Relaxed structures from a DFT study of a free-standing (111) film of 5 cation layers cut from cubic P-43m HfO2; at -1.5% biaxial strain, bare

They can include metastable forms, forms that only their symmetry keeps from distorting, and reference structures, such as a clean host or a free molecule. Many lattices were held, and may come from another functional. Learned potentials proposed many of the starting structures, and made any amorphous part.

A bulk crystal (HfO2), relaxed in r2SCAN+rVV10 with the lattice of the film's plane held:
{"group": "R3m", "cell": {"a": 7.053, "c": 8.954}, "sites": [["Hf", "3a", 0, 0, 0.9929], ["Hf", "9b", 0.0014, 0.5007, 0.0011], ["O", "3a", 0, 0, 0.2788], ["O", "3a", 0, 0, 0.7669], ["O", "9b", 0.0285, 0.5142, 0.7461], ["O", "9b", 0.0313, 0.5156, 0.2399]]}

A film (20 Hf and 40 O atoms), relaxed in r2SCAN+rVV10:
60
Lattice="7.0529 0 0 3.5265 6.108 0 0 0 27.6" pbc="T T F"
O 5.478 1.119 6.998
O 3.713 4.171 6.991
O 1.768 1.016 7.142
O 7.061 4.063 7.141
Hf 3.622 2.082 7.891
Hf 7.121 2.066 7.855
Hf 5.356 5.119 7.858
Hf 8.912 5.135 7.89
O 3.732 0.108 8.535
O 1.976 3.168 8.548
O 5.26 3.036 8.725
O 10.555 6.078 8.724
O 7.244 2.136 9.943
O 5.484 5.195 9.951
O 3.463 1.984 10.144
O 8.749 5.048 10.146
Hf 0.054 0.023 10.797
Hf 3.586 0.024 10.817
Hf 1.822 3.079 10.817
Hf 5.344 3.076 10.797
O 3.707 4.166 11.437
O 5.476 1.118 11.452
O 1.675 0.967 11.682
O 6.971 4.008 11.68
O 3.696 0.086 12.916
O 1.936 3.148 12.924
O 5.165 2.979 13.172
O 10.458 6.023 13.168
Hf 1.773 1.016 13.77
Hf 5.306 1.019 13.83
Hf 3.543 4.073 13.834
Hf 7.063 4.07 13.771
O 7.2 2.111 14.427
O 5.441 5.172 14.439
O 3.384 1.938 14.68
O 8.669 5.005 14.684
O 5.402 1.078 15.923
O 3.638 4.124 15.919
O 1.606 0.923 16.161
O 6.897 3.969 16.155
Hf 3.495 2.009 16.786
Hf 7.025 2.012 16.806
Hf 5.262 5.066 16.804
Hf 8.784 5.064 16.785
O 3.618 0.042 17.454
O 1.857 3.102 17.461
O 5.122 2.955 17.657
O 10.415 6 17.653
O 7.107 2.056 18.876
O 5.343 5.116 18.879
O 3.345 1.919 19.058
O 8.635 4.98 19.064
Hf 5.25 3.023 19.746
Hf 8.749 3.005 19.71
Hf 6.985 6.059 19.712
Hf 10.54 6.077 19.745
O 5.311 1.024 20.463
O 3.547 4.074 20.46
O 1.602 0.92 20.609
O 6.893 3.969 20.606

A film (20 Hf and 40 O atoms), relaxed in r2SCAN+rVV10 with its symmetry held:
60
Lattice="7.0529 0 0 3.5265 6.108 0 0 0 27.6" pbc="T T F"
O 1.672 0.965 7.023
O 5.381 0.965 7.023
O 3.526 4.178 7.023
O 7.053 4.072 7.149
Hf 3.526 2.036 7.861
Hf 7.053 2.023 7.86
Hf 5.278 5.097 7.86
Hf 8.828 5.097 7.86
O 3.526 0.118 8.58
O 1.865 2.995 8.58
O 5.188 2.995 8.58
O 0 0 8.724
O 7.053 2.188 9.976
O 5.421 5.014 9.976
O 8.685 5.014 9.976
O 3.526 2.036 10.186
Hf 0 0 10.767
Hf 3.526 0.004 10.79
Hf 1.767 3.052 10.79
Hf 5.286 3.052 10.79
O 1.644 0.949 11.494
O 5.409 0.949 11.494
O 3.526 4.209 11.494
O 7.053 4.072 11.674
O 3.526 0.182 12.943
O 1.921 2.963 12.943
O 5.132 2.963 12.943
O 0 0 13.223
Hf 7.053 4.072 13.723
Hf 1.764 1.018 13.776
Hf 5.289 1.018 13.776
Hf 3.526 4.071 13.776
O 7.053 2.188 14.465
O 5.421 5.014 14.465
O 8.685 5.014 14.465
O 3.526 2.036 14.677
O 1.616 0.933 15.92
O 5.437 0.933 15.92
O 3.526 4.242 15.92
O 7.053 4.072 16.203
Hf 3.526 2.036 16.74
Hf 7.053 2.031 16.743
Hf 5.285 5.093 16.743
Hf 8.821 5.093 16.743
O 3.526 0.135 17.457
O 1.88 2.986 17.457
O 5.172 2.986 17.457
O 0 0 17.641
O 7.053 2.182 18.854
O 5.416 5.017 18.854
O 8.69 5.017 18.854
O 3.526 2.036 19.083
Hf 0 0 19.709
Hf 5.307 3.064 19.651
Hf 8.799 3.064 19.651
Hf 7.053 6.088 19.651
O 1.68 0.97 20.437
O 5.373 0.97 20.437
O 3.526 4.168 20.437
O 7.053 4.072 20.577
